Relaxed surfaces of SiNbAs (P4/nmm)

Miller indices refer to the conventional cell with roughly a = 3.5 Å, c = 7.9 Å. A slab's termination, or an adsorbate's site, needn't be the most stable one. Unless it was free, the lattice is the bulk crystal's, which may come from another functional.

A (001) slab (4 As, 4 Nb and 4 Si atoms), relaxed in r2SCAN:
12
Lattice="3.5031 0 0 0 3.5031 0 0 0 28.8272" pbc="T T F"
As 0 1.752 7.392
Nb 1.752 0 8.445
Si 0 0 10.439
Si 1.752 1.752 10.439
Nb 0 1.752 12.459
As 1.752 0 13.504
As 0 1.752 15.323
Nb 1.752 0 16.368
Si 0 0 18.388
Si 1.752 1.752 18.388
Nb 0 1.752 20.383
As 1.752 0 21.435
